Relaxed structures: P42/mnm MoO2(100) on Fm-3m Cu(111)

5 cells of MoO2(100) on 12 of Cu(111), with [010] along [10-1]; the film is strained by +2.8% and −3.1% in the plane and −0.6% along its normal. The learned potential PET-MAD placed the film on the substrate, for up to three pairs of terminations. DFT then relaxed up to 6 Å on each side of the interface, with the rest of the substrate held and the rest of the film rigid, and the same atoms of each slab alone.

The interface (72 Cu, 25 Mo and 50 O atoms), relaxed in r2SCAN+rVV10:
147
Lattice="-5.0479 0 0 0 -13.1148 0 0 0 38.4" pbc="T T F"
Cu -3.785 -12.391 6.992
Cu -1.261 -12.391 6.992
Cu -5.047 -10.205 6.992
Cu -2.523 -10.205 6.992
Cu -3.785 -8.019 6.992
Cu -1.261 -8.019 6.992
Cu -5.047 -5.834 6.992
Cu -2.523 -5.834 6.992
Cu -3.785 -3.648 6.992
Cu -1.261 -3.648 6.992
Cu -5.047 -1.462 6.992
Cu -2.523 -1.462 6.992
Cu -2.524 -11.663 9.02
Cu 0 -11.663 9.02
Cu -3.786 -9.477 9.02
Cu -1.262 -9.477 9.02
Cu -2.524 -7.291 9.02
Cu 0 -7.291 9.02
Cu -3.786 -5.106 9.02
Cu -1.262 -5.106 9.02
Cu -2.524 -2.92 9.02
Cu 0 -2.92 9.02
Cu -3.786 -0.734 9.02
Cu -1.262 -0.734 9.02
Cu -5.043 -13.113 11.052
Cu -2.519 -13.113 11.052
Cu -3.781 -10.927 11.052
Cu -1.257 -10.927 11.052
Cu -5.043 -8.741 11.052
Cu -2.519 -8.741 11.052
Cu -3.781 -6.555 11.052
Cu -1.257 -6.555 11.052
Cu -5.043 -4.369 11.052
Cu -2.519 -4.369 11.052
Cu -3.781 -2.184 11.052
Cu -1.257 -2.184 11.052
Cu -3.776 -12.37 13.127
Cu -1.263 -12.377 13.13
Cu -5.042 -10.208 13.117
Cu -2.519 -10.197 13.132
Cu -3.772 -8.022 13.114
Cu -1.256 -8.026 13.106
Cu -5.039 -5.839 13.086
Cu -2.516 -5.833 13.099
Cu -3.775 -3.636 13.095
Cu -1.256 -3.64 13.091
Cu -5.043 -1.45 13.098
Cu -2.519 -1.441 13.106
Cu -3.785 -5.122 15.118
Cu -1.24 -5.122 15.127
Cu -5.039 -2.938 15.144
Cu -2.503 -2.925 15.133
Cu -2.519 -11.655 15.225
Cu -0.001 -11.693 15.216
Cu -3.801 -9.501 15.189
Cu -1.239 -9.507 15.189
Cu -5.041 -7.311 15.151
Cu -2.498 -7.309 15.158
Cu -1.249 -0.76 15.173
Cu -3.791 -0.742 15.151
Cu -3.737 -6.572 17.141
Cu -2.53 -4.407 17.099
Cu -3.737 -2.242 17.142
Cu -2.527 -8.765 17.154
Cu -5.038 -8.708 17.209
Cu -1.272 -6.539 17.197
Cu -5.002 -4.415 17.156
Cu -1.265 -2.284 17.208
Cu -5.035 -0.105 17.211
Cu -2.526 -0.051 17.158
Cu -3.793 -10.961 17.273
Cu -1.281 -10.963 17.28
O -0.262 -10.929 19.106
O -0.198 -8.333 19.149
O -0.375 -5.706 19.072
O -0.379 -3.027 19.078
O -0.196 -0.412 19.155
Mo -0.49 -4.37 20.535
Mo -0.468 -12.231 20.574
Mo -0.467 -9.623 20.574
Mo -0.468 -6.989 20.557
Mo -0.468 -1.75 20.565
O -1.713 -10.927 21.363
O -1.67 -8.299 21.403
O -1.666 -5.676 21.409
O -1.667 -3.065 21.411
O -1.671 -0.439 21.405
O -4.099 -12.236 21.739
O -4.096 -9.618 21.739
O -4.087 -6.988 21.717
O -4.096 -4.37 21.696
O -4.083 -1.749 21.719
Mo -3.034 -10.931 22.948
Mo -3.033 -8.3 22.942
Mo -3.037 -5.671 22.934
Mo -3.037 -3.071 22.935
Mo -3.032 -0.43 22.944
O -1.896 -12.237 23.962
O -1.898 -9.616 23.959
O -1.908 -6.988 23.965
O -1.907 -4.37 23.971
O -1.91 -1.751 23.965
O -4.433 -10.927 24.238
O -4.439 -8.302 24.232
O -4.446 -5.679 24.228
O -4.446 -3.059 24.227
O -4.439 -0.435 24.233
Mo -0.492 -12.238 25.334
Mo -0.492 -9.615 25.334
Mo -0.492 -6.992 25.334
Mo -0.492 -4.369 25.334
Mo -0.492 -1.746 25.334
O -1.564 -10.928 26.462
O -1.564 -8.305 26.462
O -1.564 -5.682 26.462
O -1.564 -3.059 26.462
O -1.564 -0.436 26.462
O -4.094 -12.239 26.684
O -4.094 -9.616 26.684
O -4.094 -6.993 26.684
O -4.094 -4.37 26.684
O -4.094 -1.747 26.684
Mo -3.001 -10.929 27.727
Mo -3.001 -8.306 27.727
Mo -3.001 -5.683 27.727
Mo -3.001 -3.06 27.727
Mo -3.001 -0.437 27.727
O -1.959 -12.239 28.946
O -1.959 -9.616 28.946
O -1.959 -6.993 28.946
O -1.959 -4.37 28.946
O -1.959 -1.747 28.946
O -4.4 -10.927 29.22
O -4.4 -8.305 29.22
O -4.4 -5.681 29.22
O -4.4 -3.059 29.22
O -4.4 -0.436 29.22
Mo -0.521 -12.24 30.116
Mo -0.521 -9.617 30.116
Mo -0.521 -6.994 30.116
Mo -0.521 -4.371 30.116
Mo -0.521 -1.748 30.116
O -0.632 -10.929 31.494
O -0.632 -8.306 31.494
O -0.632 -5.683 31.494
O -0.632 -3.06 31.494
O -0.632 -0.437 31.494

The strained slab of P42/mnm MoO2(100) alone (25 Mo and 50 O atoms), relaxed in r2SCAN+rVV10:
75
Lattice="-5.0479 0 0 0 -13.1148 0 0 0 25.6" pbc="T T F"
O -0.243 -10.921 6.674
O -0.238 -8.29 6.676
O -0.234 -5.669 6.681
O -0.246 -3.042 6.671
O -0.231 -0.42 6.684
Mo -0.46 -9.604 8.048
Mo -0.451 -12.223 8.062
Mo -0.451 -6.981 8.059
Mo -0.458 -4.354 8.052
Mo -0.455 -1.737 8.055
O -1.7 -10.912 8.855
O -1.694 -8.293 8.859
O -1.692 -5.668 8.86
O -1.701 -3.046 8.855
O -1.696 -0.423 8.854
O -4.08 -12.224 9.237
O -4.093 -9.6 9.229
O -4.077 -6.981 9.231
O -4.088 -4.36 9.232
O -4.086 -1.736 9.233
Mo -3.007 -10.898 10.424
Mo -3.006 -8.307 10.422
Mo -3.007 -5.659 10.422
Mo -3.007 -3.048 10.423
Mo -3.006 -0.431 10.422
O -1.876 -12.224 11.446
O -1.876 -6.981 11.447
O -1.87 -9.604 11.458
O -1.873 -4.355 11.454
O -1.873 -1.736 11.451
O -4.399 -10.913 11.723
O -4.397 -8.293 11.723
O -4.397 -5.668 11.722
O -4.4 -3.046 11.723
O -4.401 -0.423 11.72
Mo -0.463 -12.226 12.818
Mo -0.463 -9.603 12.818
Mo -0.463 -6.98 12.818
Mo -0.463 -4.357 12.818
Mo -0.463 -1.734 12.818
O -1.535 -10.916 13.946
O -1.535 -8.293 13.946
O -1.535 -5.67 13.946
O -1.535 -3.047 13.946
O -1.535 -0.424 13.946
O -4.065 -12.227 14.169
O -4.065 -9.604 14.169
O -4.065 -6.981 14.169
O -4.065 -4.358 14.169
O -4.065 -1.735 14.169
Mo -2.972 -10.917 15.212
Mo -2.972 -8.294 15.212
Mo -2.972 -5.671 15.212
Mo -2.972 -3.048 15.212
Mo -2.972 -0.425 15.212
O -1.93 -12.227 16.431
O -1.93 -9.604 16.431
O -1.93 -6.981 16.431
O -1.93 -4.358 16.431
O -1.93 -1.735 16.431
O -4.372 -10.915 16.704
O -4.372 -8.293 16.704
O -4.372 -5.669 16.704
O -4.372 -3.047 16.704
O -4.372 -0.424 16.704
Mo -0.492 -12.228 17.601
Mo -0.492 -9.605 17.601
Mo -0.492 -6.982 17.601
Mo -0.492 -4.359 17.601
Mo -0.492 -1.736 17.601
O -0.603 -10.917 18.978
O -0.603 -8.294 18.978
O -0.603 -5.671 18.978
O -0.603 -3.048 18.978
O -0.603 -0.425 18.978
